Relaxed surfaces of Mn2Pd3 (Cmmm)

Miller indices refer to the conventional cell with roughly a = 20.1 Å, b = 4.0 Å, c = 3.6 Å. A slab's termination, or an adsorbate's site, needn't be the most stable one. Unless it was free, the lattice is the bulk crystal's, which may come from another functional.

A (511) slab (40 Mn and 60 Pd atoms), relaxed in r2SCAN:
100
Lattice="5.4382 0 0 1.6305 24.2218 0 0 0 23.3428" pbc="T T F"
Mn 1.519 0.82 7.169
Pd 4.225 0.932 7.229
Mn 5.398 3.308 7.178
Mn 3.889 5.748 7.188
Pd 5.147 8.095 7.205
Mn 2.437 8.252 7.24
Pd 1.051 10.597 7.163
Pd 3.77 10.621 7.177
Mn 5.053 12.931 7.169
Pd 2.321 13.043 7.229
Mn 3.494 15.419 7.178
Mn 1.986 17.859 7.188
Pd 3.243 20.206 7.205
Mn 5.972 20.362 7.24
Pd 1.867 22.732 7.177
Pd 4.585 22.708 7.163
Pd 2.645 3.284 7.253
Pd 1.155 5.706 7.254
Pd 6.18 15.395 7.253
Pd 4.689 17.816 7.254
Pd 0.248 1.828 9.423
Mn 2.972 1.805 9.421
Mn 1.479 4.248 9.428
Pd 4.198 4.234 9.422
Pd 2.725 6.625 9.394
Pd 1.243 9.096 9.434
Pd 3.961 9.097 9.427
Mn 2.523 11.436 9.359
Mn 1.068 13.916 9.421
Pd 3.782 13.939 9.423
Pd 2.294 16.345 9.422
Mn 5.013 16.359 9.428
Pd 6.26 18.736 9.394
Pd 2.057 21.207 9.427
Pd 4.778 21.207 9.434
Mn 6.057 23.547 9.359
Mn 5.437 6.733 9.465
Pd 5.249 11.55 9.459
Mn 3.533 18.844 9.465
Pd 3.345 23.661 9.459
Pd 5.658 5.09 11.64
Mn 5.436 9.923 11.64
Pd 3.754 17.201 11.64
Mn 3.533 22.033 11.64
Mn 0.431 0.285 11.659
Pd 3.154 0.305 11.679
Pd 1.687 2.708 11.664
Mn 4.409 2.727 11.684
Mn 2.938 5.201 11.703
Pd 1.468 7.562 11.671
Pd 4.187 7.562 11.671
Pd 2.717 10.033 11.703
Pd 1.25 12.416 11.679
Mn 3.966 12.396 11.659
Mn 2.505 14.838 11.684
Pd 5.221 14.819 11.664
Mn 6.473 17.312 11.703
Pd 2.284 19.673 11.671
Pd 5.003 19.673 11.671
Pd 6.252 22.144 11.703
Mn 1.868 1.208 13.921
Pd 4.593 1.185 13.92
Pd 3.126 3.573 13.884
Pd 1.694 6.027 13.908
Pd 4.414 6.027 13.916
Mn 2.938 8.39 13.878
Pd 5.65 8.498 13.949
Mn 1.458 10.875 13.915
Pd 4.177 10.889 13.921
Pd 2.689 13.295 13.92
Mn 5.403 13.319 13.921
Pd 1.222 15.684 13.884
Pd 2.51 18.138 13.916
Pd 5.228 18.138 13.908
Mn 6.473 20.501 13.878
Pd 3.746 20.609 13.949
Pd 2.273 23 13.921
Mn 4.992 22.986 13.915
Mn 0.414 3.687 13.983
Mn 3.948 15.798 13.983
Pd 0.616 2.081 16.114
Mn 0.499 6.872 16.103
Pd 3.228 7.028 16.138
Pd 1.782 9.418 16.089
Pd 5.73 11.839 16.09
Pd 4.15 14.192 16.114
Mn 4.034 18.983 16.103
Pd 1.324 19.139 16.138
Pd 5.316 21.529 16.089
Pd 3.826 23.95 16.09
Mn 3.322 2.193 16.174
Pd 1.886 4.527 16.18
Pd 4.605 4.502 16.166
Mn 4.486 9.375 16.155
Mn 2.977 11.815 16.164
Mn 1.418 14.304 16.174
Pd 2.701 16.613 16.166
Pd 5.421 16.638 16.18
Mn 2.582 21.486 16.155
Mn 6.512 23.926 16.164

A (411) slab (40 Mn and 60 Pd atoms), relaxed in r2SCAN:
100
Lattice="5.4382 0 0 -0.8709 22.8163 0 0 0 25.9714" pbc="T T F"
Mn 4.405 8.628 7.245
Pd 1.656 8.538 7.312
Mn 0.623 6.125 7.387
Pd 3.345 6.259 7.43
Pd 2.065 3.836 7.625
Pd 4.779 3.853 7.632
Pd 0.73 1.369 7.912
Mn 3.459 1.515 7.936
Mn 4.052 21.855 8.124
Pd 1.318 21.826 8.191
Mn 0.125 19.438 8.345
Pd 2.81 19.423 8.422
Mn 1.69 16.968 8.567
Pd 4.397 17.086 8.615
Pd 0.411 14.675 8.79
Pd 3.131 14.654 8.778
Pd 1.811 12.178 9.043
Mn 4.534 12.311 9.065
Pd 3.287 9.847 9.25
Mn 0.569 9.871 9.273
Mn 2.113 7.382 9.547
Pd 4.826 7.414 9.525
Mn 3.56 4.905 9.731
Pd 0.841 5.028 9.813
Pd 2.275 2.59 10.037
Pd 4.993 2.587 10.028
Pd 3.758 0.127 10.239
Mn 1.031 0.242 10.298
Mn 1.64 20.587 10.497
Pd 4.36 20.573 10.495
Pd 0.413 18.181 10.72
Mn 3.136 18.156 10.718
Mn 4.592 15.681 10.888
Pd 1.88 15.805 10.977
Pd 0.595 13.355 11.168
Pd 3.316 13.357 11.176
Pd 4.774 10.891 11.385
Mn 2.054 11.014 11.436
Pd 0.821 8.512 11.66
Mn 3.541 8.539 11.655
Pd 2.285 6.114 11.925
Mn 5.005 6.102 11.909
Mn 1.03 3.632 12.153
Pd 3.751 3.748 12.203
Pd 2.504 1.286 12.413
Pd 5.221 1.29 12.415
Pd 0.378 21.644 12.622
Mn 3.097 21.762 12.677
Pd 1.849 19.274 12.867
Mn 4.57 19.295 12.885
Mn 0.595 16.861 13.086
Pd 3.316 16.882 13.104
Mn 2.068 14.394 13.294
Pd 4.787 14.512 13.349
Pd 0.815 12.05 13.556
Pd 3.532 12.054 13.558
Pd 2.285 9.592 13.768
Mn 5.006 9.709 13.817
Pd 3.75 7.226 14.046
Mn 1.031 7.238 14.062
Mn 2.495 4.801 14.316
Pd 5.215 4.828 14.311
Mn 3.982 2.326 14.535
Pd 1.262 2.449 14.586
Pd -0.868 22.802 14.803
Pd 1.849 22.799 14.795
Pd 3.285 20.351 14.994
Mn 0.573 20.475 15.083
Pd -0.686 17.975 15.251
Mn 2.029 18 15.253
Pd 0.805 15.584 15.476
Mn 3.525 15.569 15.474
Mn -0.433 13.098 15.673
Pd 2.278 13.213 15.732
Pd 3.761 10.75 15.934
Pd 1.043 10.753 15.943
Pd -0.244 8.312 16.158
Mn 2.475 8.435 16.24
Pd 1.209 5.926 16.445
Mn 3.923 5.958 16.424
Mn 0.029 3.469 16.698
Pd 2.748 3.493 16.721
Mn 1.501 1.029 16.906
Pd 4.225 1.162 16.928
Pd -0.684 21.482 17.181
Pd 2.034 21.502 17.193
Pd 0.768 19.07 17.356
Mn 3.475 19.189 17.404
Pd 2.355 16.733 17.55
Mn -0.397 16.719 17.626
Mn 1.113 14.301 17.847
Pd 3.847 14.33 17.78
Mn 2.577 11.825 18.035
Pd -0.133 11.971 18.059
Pd 1.256 9.487 18.339
Pd 3.971 9.504 18.346
Pd 2.69 7.081 18.541
Mn -0.025 7.214 18.584
Mn 1.63 4.712 18.726
Pd 4.379 4.802 18.659

A (311) slab (40 Mn and 60 Pd atoms), relaxed in r2SCAN:
100
Lattice="5.4382 0 0 2.066 21.6601 0 0 0 26.8407" pbc="T T F"
Pd 2.182 21.595 7.223
Pd 4.89 21.615 7.209
Pd 5.141 8.294 7.736
Pd 6.209 19.201 7.733
Mn 3.512 19.392 7.741
Mn 2.432 8.484 7.76
Mn 3.902 6.035 8.136
Pd 1.18 6.022 8.205
Mn 4.934 16.935 8.181
Pd 2.202 16.908 8.255
Mn 5.408 3.664 8.62
Pd 2.655 3.685 8.707
Pd 3.674 14.558 8.738
Mn 6.428 14.561 8.659
Mn 1.5 1.257 9.088
Mn 2.526 12.12 9.108
Pd 4.211 1.407 9.153
Pd 5.239 12.262 9.174
Pd 1.196 9.883 9.55
Pd 3.91 9.902 9.499
Pd 2.282 20.661 9.725
Pd 5.006 20.666 9.699
Pd 2.752 7.412 10.118
Mn 5.463 7.518 10.169
Pd 3.762 18.237 10.18
Mn 6.475 18.351 10.223
Mn 1.484 5.07 10.64
Pd 4.202 5.059 10.631
Mn 2.506 15.926 10.687
Pd 5.226 15.91 10.68
Mn 2.953 2.677 11.147
Pd 5.674 2.697 11.141
Mn 3.989 13.531 11.152
Pd 6.71 13.555 11.151
Mn 5.438 11.11 11.602
Pd 2.724 11.22 11.649
Mn 4.402 0.286 11.669
Pd 1.684 0.389 11.724
Pd 1.471 8.81 12.119
Pd 4.191 8.821 12.097
Pd 2.497 19.626 12.216
Pd 5.221 19.636 12.201
Pd 5.662 6.371 12.611
Mn 2.942 6.5 12.666
Pd 6.683 17.202 12.687
Mn 3.964 17.334 12.736
Pd 1.69 4.04 13.146
Mn 4.414 4.053 13.151
Pd 2.723 14.879 13.179
Mn 5.441 14.894 13.188
Mn 0.427 1.69 13.689
Pd 3.151 1.703 13.695
Mn 1.466 12.509 13.652
Pd 4.183 12.524 13.661
Mn 2.942 10.069 14.104
Pd 5.662 10.201 14.153
Mn 3.964 20.903 14.175
Pd 6.683 21.032 14.229
Pd 1.685 7.767 14.639
Pd 4.409 7.777 14.625
Pd 2.716 18.582 14.743
Pd 5.436 18.593 14.721
Pd 3.156 5.354 15.116
Mn 5.877 5.457 15.171
Pd 4.183 16.183 15.191
Mn 6.907 16.293 15.238
Pd 4.605 3.046 15.7
Mn 1.888 3.066 15.694
Pd 5.635 13.848 15.689
Mn 2.918 13.872 15.688
Pd 0.638 0.684 16.209
Mn 3.357 0.673 16.201
Pd 1.681 11.493 16.16
Mn 4.401 11.477 16.153
Mn 5.869 9.052 16.618
Pd 3.145 9.166 16.66
Mn 6.882 19.885 16.671
Pd 4.155 19.991 16.722
Pd 1.901 6.737 17.142
Pd 4.625 6.742 17.116
Pd 2.996 17.501 17.341
Pd 5.711 17.52 17.29
Pd 0.63 4.336 17.687
Pd 1.668 15.141 17.666
Mn 4.381 15.283 17.732
Mn 3.341 4.486 17.752
Pd 2.186 2.058 18.134
Pd 3.232 12.845 18.102
Mn 4.872 2.079 18.22
Mn 5.917 12.842 18.18
Pd 4.704 10.495 18.585
Pd 5.727 21.381 18.635
Mn 1.972 10.469 18.659
Mn 3.005 21.367 18.704
Mn 3.395 8.012 19.099
Pd 6.136 8.202 19.107
Mn 4.475 18.919 19.08
Pd 7.204 19.109 19.104
Pd 2.016 5.789 19.632
Pd 4.724 5.809 19.618

A (311) slab (40 Mn and 60 Pd atoms, net moment 0.1 μB), relaxed in r2SCAN with the first 40 atoms held:
100
Lattice="5.4382 0 0 2.066 21.6601 0 0 0 27.8722" pbc="T T F"
Pd 2.719 7.388 11.644
Pd 3.752 18.218 11.644
Mn 5.438 7.507 11.692
Mn 6.471 18.337 11.692
Mn 1.468 5.079 12.171
Pd 4.187 5.063 12.164
Mn 2.501 15.909 12.171
Pd 5.22 15.893 12.164
Mn 2.937 2.699 12.669
Pd 5.656 2.714 12.675
Mn 3.97 13.529 12.669
Pd 6.689 13.544 12.675
Mn 4.405 0.271 13.147
Mn 5.438 11.101 13.147
Pd 1.686 0.39 13.196
Pd 2.719 11.22 13.196
Pd 1.468 8.795 13.676
Pd 4.187 8.795 13.676
Pd 2.501 19.625 13.676
Pd 5.22 19.625 13.676
Pd 5.656 6.37 14.156
Mn 2.937 6.489 14.204
Pd 6.689 17.2 14.156
Mn 3.97 17.319 14.204
Pd 1.686 4.046 14.676
Mn 4.405 4.062 14.683
Pd 2.719 14.876 14.676
Mn 5.438 14.892 14.683
Mn 0.435 1.681 15.181
Pd 3.155 1.697 15.187
Mn 1.468 12.511 15.181
Pd 4.187 12.527 15.187
Mn 2.937 10.083 15.66
Pd 5.656 10.203 15.708
Mn 3.97 20.913 15.66
Pd 6.689 21.033 15.708
Pd 1.686 7.778 16.188
Pd 4.405 7.778 16.188
Pd 2.719 18.608 16.188
Pd 5.438 18.608 16.188
Pd 4.529 17.837 7.349
Mn 1.837 17.868 7.251
Mn 3.444 15.485 7.654
Pd 6.131 15.498 7.74
Mn 5.022 13.074 8.164
Pd 2.284 13.201 8.206
Pd 3.743 10.831 8.65
Pd 6.463 10.8 8.641
Pd 0.134 0.026 8.692
Pd 2.841 0.017 8.693
Pd 6.265 19.284 9.115
Pd 5.134 8.375 9.2
Mn 2.423 8.528 9.204
Mn 3.539 19.451 9.182
Pd 2.309 16.935 9.649
Pd 1.147 6.055 9.734
Mn 3.886 6.081 9.662
Mn 5.029 16.94 9.688
Mn 5.394 3.69 10.14
Pd 2.643 3.711 10.227
Mn 6.508 14.537 10.165
Pd 3.78 14.562 10.154
Mn 1.492 1.278 10.595
Mn 2.521 12.095 10.621
Pd 4.206 1.424 10.664
Pd 5.243 12.23 10.686
Pd 1.238 9.822 11.172
Pd 3.956 9.818 11.166
Pd 2.281 20.652 11.177
Pd 5.01 20.652 11.166
Pd 3.124 5.367 16.662
Mn 5.847 5.5 16.733
Pd 4.191 16.193 16.659
Mn 6.915 16.303 16.712
Pd 4.589 3.039 17.193
Mn 1.865 3.063 17.189
Pd 5.658 13.83 17.207
Mn 2.953 13.851 17.197
Pd 1.747 11.515 17.637
Pd 0.64 0.686 17.695
Mn 3.358 0.671 17.685
Mn 4.455 11.505 17.712
Mn 6.898 19.894 18.144
Mn 5.922 9.053 18.154
Pd 3.214 9.203 18.159
Pd 4.169 20.001 18.197
Pd 1.883 6.775 18.714
Pd 4.602 6.75 18.703
Pd 3.026 17.533 18.811
Pd 5.738 17.555 18.767
Pd 1.735 15.176 19.043
Pd 0.614 4.379 19.15
Mn 4.444 15.312 19.126
Mn 3.32 4.502 19.19
Pd 2.194 2.083 19.614
Mn 4.878 2.078 19.694
Pd 5.737 21.389 20.116
Mn 3.022 21.377 20.187
Mn 4.488 18.93 20.563
Pd 7.22 19.123 20.583

A (211) slab (40 Mn and 60 Pd atoms), relaxed in r2SCAN:
100
Lattice="5.4382 0 0 -0.4354 20.7949 0 0 0 27.1328" pbc="T T F"
Pd 2.635 7.603 7.28
Mn -0.073 7.791 7.285
Mn 3.809 13.939 7.531
Pd 1.054 13.882 7.613
Pd -0.096 20.075 7.737
Pd 2.64 20.065 7.749
Mn 1.397 5.41 7.951
Pd 4.113 5.405 8.019
Mn 0.001 11.526 8.187
Pd 2.726 11.686 8.228
Pd 1.244 17.75 8.523
Mn 3.976 17.913 8.511
Mn 2.906 3.112 8.709
Pd 0.153 3.144 8.792
Pd 1.399 9.394 8.852
Pd 4.119 9.379 8.903
Pd 2.698 15.549 9.237
Mn -0.025 15.58 9.259
Mn 4.443 0.779 9.46
Pd 1.714 0.935 9.506
Pd 0.241 7.008 9.76
Mn 2.953 7.116 9.796
Pd 4.217 13.245 10.031
Mn 1.498 13.222 10.052
Pd 0.008 19.403 10.319
Pd 2.724 19.405 10.342
Pd 1.699 4.735 10.543
Mn 4.418 4.747 10.549
Mn 2.938 10.863 10.79
Pd 0.221 10.979 10.818
Pd 4.176 17.049 11.094
Mn 1.461 17.177 11.115
Mn 0.453 2.435 11.334
Pd 3.173 2.454 11.327
Pd 4.406 8.644 11.579
Pd 1.687 8.652 11.557
Pd 0.217 14.8 11.875
Mn 2.937 14.819 11.867
Mn 1.903 0.115 12.128
Pd 4.624 0.23 12.171
Pd 3.16 6.279 12.353
Mn 0.441 6.414 12.395
Pd 1.682 12.518 12.65
Mn 4.405 12.504 12.64
Pd 0.216 18.683 12.929
Pd 2.93 18.681 12.945
Mn 1.912 4.045 13.162
Pd 4.626 4.031 13.158
Mn 0.438 10.138 13.4
Pd 3.156 10.273 13.433
Pd 1.685 16.327 13.699
Mn 4.403 16.462 13.732
Pd 0.65 1.774 13.974
Mn 3.364 1.76 13.97
Pd 1.911 7.919 14.188
Pd 4.624 7.917 14.203
Mn 0.436 14.096 14.492
Pd 3.158 14.082 14.482
Mn 4.399 20.186 14.737
Pd 1.681 20.321 14.779
Pd 0.651 5.576 14.961
Mn 3.372 5.69 15.004
Mn 1.903 11.781 15.266
Pd 4.623 11.8 15.257
Pd 3.154 17.948 15.576
Pd 0.434 17.957 15.554
Pd 2.103 3.351 15.805
Mn 4.823 3.371 15.798
Mn 3.379 9.423 16.017
Pd 0.664 9.551 16.038
Pd 4.619 15.621 16.314
Mn 1.903 15.737 16.343
Mn 0.857 1.058 16.583
Pd 3.576 1.07 16.59
Pd 2.116 7.195 16.791
Pd 4.833 7.197 16.813
Pd 0.623 13.355 17.101
Mn 3.343 13.378 17.081
Mn 1.888 19.485 17.337
Pd 4.599 19.592 17.372
Pd 3.563 4.87 17.626
Mn 0.834 5.026 17.672
Mn 4.865 11.02 17.873
Pd 2.142 11.051 17.895
Pd 0.722 17.222 18.229
Pd 5.123 2.661 18.34
Pd 3.442 17.206 18.28
Mn 2.37 2.693 18.423
Mn 0.864 8.687 18.621
Pd 3.596 8.85 18.609
Pd 2.115 14.915 18.905
Mn 4.839 15.074 18.945
Pd 1.164 0.4 19.113
Mn 3.879 0.395 19.181
Pd 2.2 6.535 19.385
Pd 4.935 6.526 19.396
Pd 3.787 12.719 19.519
Mn 1.031 12.661 19.601
Mn 4.914 18.81 19.847
Pd 2.206 18.997 19.852

A (001) slab (24 Mn and 36 Pd atoms), relaxed in r2SCAN with the first 20 atoms held:
60
Lattice="3.9964 0 0 0 20.076 0 0 0 23.5006" pbc="T T F"
Pd 1.998 0 10.828
Pd 0 2.067 10.828
Pd 1.998 4.026 10.828
Pd 0 6.012 10.828
Pd 1.998 7.971 10.828
Pd 0 10.038 10.828
Pd 1.998 12.105 10.828
Pd 0 14.064 10.828
Pd 1.998 16.05 10.828
Pd 0 18.008 10.828
Pd 0 0 12.672
Mn 1.998 1.939 12.672
Mn 0 4.009 12.672
Mn 1.998 6.029 12.672
Mn 0 8.099 12.672
Pd 1.998 10.038 12.672
Mn 0 11.977 12.672
Mn 1.998 14.047 12.672
Mn 0 16.067 12.672
Mn 1.998 18.137 12.672
Pd 1.998 0 7.098
Pd 0 10.038 7.098
Pd 0 2.071 7.192
Pd 1.998 7.967 7.192
Pd 1.998 12.109 7.192
Pd 0 18.005 7.192
Pd 1.998 4.028 7.274
Pd 0 6.01 7.274
Pd 0 14.066 7.274
Pd 1.998 16.048 7.274
Pd 0 0 8.95
Mn 1.998 1.901 8.937
Mn 0 8.137 8.937
Pd 1.998 10.038 8.95
Mn 0 11.939 8.937
Mn 1.998 18.175 8.937
Mn 0 3.993 8.972
Mn 1.998 6.045 8.972
Mn 1.998 14.031 8.972
Mn 0 16.083 8.972
Pd 1.998 0 14.53
Pd 0 10.038 14.53
Pd 0 2.028 14.564
Pd 1.998 4.004 14.555
Pd 0 6.034 14.555
Pd 1.998 8.01 14.564
Pd 1.998 12.066 14.564
Pd 0 14.042 14.555
Pd 1.998 16.072 14.555
Pd 0 18.048 14.564
Mn 1.998 1.836 16.329
Mn 0 3.991 16.265
Mn 1.998 6.047 16.265
Mn 0 8.202 16.329
Mn 0 11.874 16.329
Mn 1.998 14.029 16.265
Mn 0 16.085 16.265
Mn 1.998 18.24 16.329
Pd 0 0 16.471
Pd 1.998 10.038 16.471

A (710) slab (40 Mn and 60 Pd atoms), relaxed in r2SCAN:
100
Lattice="3.6882 0 0 0 34.4328 0 0 0 25.9303" pbc="T T F"
Pd 1.844 5.766 7.288
Mn 0 13.107 7.494
Mn 0 30.303 7.482
Pd 1.844 3.025 7.729
Pd 1.844 20.276 7.761
Mn 0 10.157 7.979
Mn 0 27.36 7.973
Pd 1.844 0.226 8.158
Pd 1.844 17.455 8.173
Pd 0 7.501 8.31
Pd 0 24.643 8.325
Pd 1.844 31.866 8.539
Pd 1.844 14.672 8.553
Mn 0 4.71 8.745
Mn 0 21.97 8.743
Pd 1.844 11.891 8.844
Pd 1.844 29.081 8.831
Mn 0 1.856 9.198
Mn 0 19.083 9.221
Pd 1.844 26.273 9.441
Pd 1.844 9.101 9.468
Mn 0 16.293 9.697
Mn 0 33.496 9.676
Pd 1.844 6.295 9.997
Pd 1.844 23.482 9.968
Mn 0 13.475 10.246
Mn 0 30.673 10.231
Pd 1.844 3.501 10.42
Pd 1.844 20.731 10.418
Pd 0 10.739 10.619
Pd 0 27.93 10.602
Pd 1.844 0.715 10.861
Pd 1.844 17.944 10.883
Mn 0 7.985 11.048
Mn 0 25.183 11.036
Pd 1.844 15.181 11.306
Pd 1.844 32.384 11.287
Mn 0 5.139 11.568
Mn 0 22.361 11.572
Pd 1.844 12.353 11.794
Pd 1.844 29.55 11.776
Mn 0 2.323 12.04
Mn 0 19.55 12.058
Pd 1.844 9.541 12.321
Pd 1.844 26.742 12.307
Mn 0 33.925 12.548
Mn 0 16.72 12.572
Pd 1.844 6.759 12.739
Pd 1.844 23.971 12.747
Pd 0 13.977 12.975
Pd 0 31.178 12.955
Pd 1.844 3.964 13.187
Pd 1.844 21.185 13.189
Mn 0 11.23 13.379
Mn 0 28.436 13.361
Pd 1.844 1.182 13.606
Pd 1.844 18.414 13.628
Mn 0 8.4 13.886
Mn 0 25.605 13.877
Pd 1.844 32.803 14.135
Pd 1.844 15.605 14.156
Mn 0 5.584 14.357
Mn 0 22.794 14.364
Pd 1.844 12.771 14.642
Pd 1.844 29.975 14.625
Mn 0 2.738 14.878
Mn 0 19.972 14.899
Pd 1.844 10.007 15.066
Pd 1.844 27.212 15.051
Pd 0 17.225 15.332
Pd 0 34.418 15.308
Pd 1.844 7.222 15.506
Pd 1.844 24.425 15.517
Mn 0 14.482 15.7
Mn 0 31.681 15.683
Pd 1.844 4.429 15.928
Pd 1.844 21.673 15.968
Mn 0 28.864 16.235
Mn 0 11.659 16.252
Pd 1.844 1.623 16.458
Pd 1.844 18.881 16.494
Mn 0 8.866 16.729
Mn 0 26.073 16.713
Pd 1.844 16.074 17.102
Pd 1.844 33.266 17.084
Mn 0 6.013 17.181
Mn 0 23.186 17.193
Pd 1.844 13.288 17.39
Pd 1.844 30.485 17.378
Pd 0 3.223 17.616
Pd 0 20.511 17.61
Pd 1.844 10.496 17.769
Pd 1.844 27.702 17.76
Mn 0 0.568 17.947
Mn 0 17.794 17.961
Pd 1.844 7.698 18.197
Pd 1.844 24.881 18.174
Mn 0 14.849 18.45
Mn 0 32.051 18.435
Pd 1.844 4.957 18.638

A (601) slab (40 Mn and 60 Pd atoms), relaxed in r2SCAN:
100
Lattice="3.9964 0 0 0 29.8789 0 0 0 26.6708" pbc="T T F"
Pd 0 0.104 7.192
Pd 0 2.77 7.569
Pd 1.998 17.627 7.635
Mn 0 5.379 7.771
Mn 1.998 20.271 7.806
Pd 0 8.009 8.044
Pd 1.998 22.913 8.065
Mn 0 10.913 8.209
Mn 1.998 25.829 8.225
Pd 0 13.713 8.357
Pd 1.998 28.557 8.353
Mn 1.998 1.307 8.532
Mn 0 16.296 8.653
Pd 1.998 4.087 8.936
Pd 0 19.006 8.97
Mn 1.998 6.791 9.181
Pd 1.998 9.482 9.245
Mn 0 21.712 9.206
Pd 0 24.393 9.262
Pd 1.998 12.238 9.404
Pd 0 27.141 9.442
Pd 1.998 15.01 9.8
Pd 0 0.02 9.89
Mn 0 2.701 10.156
Mn 1.998 17.656 10.218
Pd 0 5.406 10.434
Pd 1.998 20.346 10.473
Mn 0 8.2 10.669
Mn 1.998 23.133 10.691
Pd 0 10.884 10.789
Pd 1.998 25.811 10.813
Mn 0 13.531 10.941
Mn 1.998 28.454 10.988
Pd 1.998 1.343 11.375
Pd 0 16.274 11.396
Mn 1.998 4.054 11.68
Mn 0 18.992 11.722
Pd 1.998 6.727 11.853
Pd 0 21.665 11.879
Pd 1.998 9.49 12.034
Pd 0 24.428 12.058
Pd 1.998 12.253 12.264
Pd 0 27.19 12.299
Mn 1.998 14.907 12.532
Mn 0 29.847 12.561
Pd 0 2.669 12.88
Pd 1.998 17.602 12.928
Mn 0 5.44 13.2
Mn 1.998 20.378 13.236
Pd 0 8.111 13.324
Pd 1.998 23.049 13.346
Mn 0 10.782 13.435
Mn 1.998 25.72 13.468
Pd 0 13.558 13.743
Pd 1.998 28.491 13.789
Mn 1.998 1.312 14.108
Mn 0 16.253 14.141
Pd 1.998 3.97 14.37
Pd 0 18.907 14.407
Pd 1.998 6.733 14.611
Pd 0 21.67 14.636
Pd 1.998 9.495 14.791
Pd 0 24.433 14.817
Mn 1.998 12.168 14.95
Mn 0 27.105 14.989
Pd 1.998 14.885 15.276
Pd 0 29.817 15.295
Mn 0 2.705 15.681
Mn 1.998 17.629 15.731
Pd 0 5.349 15.854
Pd 1.998 20.276 15.882
Mn 0 8.027 15.978
Mn 1.998 22.961 16.001
Pd 0 10.814 16.198
Pd 1.998 25.755 16.235
Mn 0 13.503 16.454
Mn 1.998 28.46 16.514
Pd 1.998 1.261 16.779
Pd 0 16.149 16.872
Pd 1.998 4.02 17.227
Pd 0 18.922 17.267
Pd 1.998 6.768 17.406
Pd 0 21.678 17.425
Mn 1.998 9.448 17.464
Mn 0 24.369 17.488
Pd 1.998 12.154 17.701
Pd 0 27.074 17.734
Mn 1.998 14.864 18.019
Mn 0 29.853 18.138
Pd 0 2.604 18.315
Pd 1.998 17.447 18.315
Mn 0 5.334 18.442
Mn 1.998 20.248 18.462
Pd 0 8.246 18.605
Pd 1.998 23.151 18.625
Mn 0 10.887 18.866
Mn 1.998 25.782 18.898
Pd 0 13.532 19.037
Pd 1.998 28.39 19.101
Pd 1.998 1.177 19.477
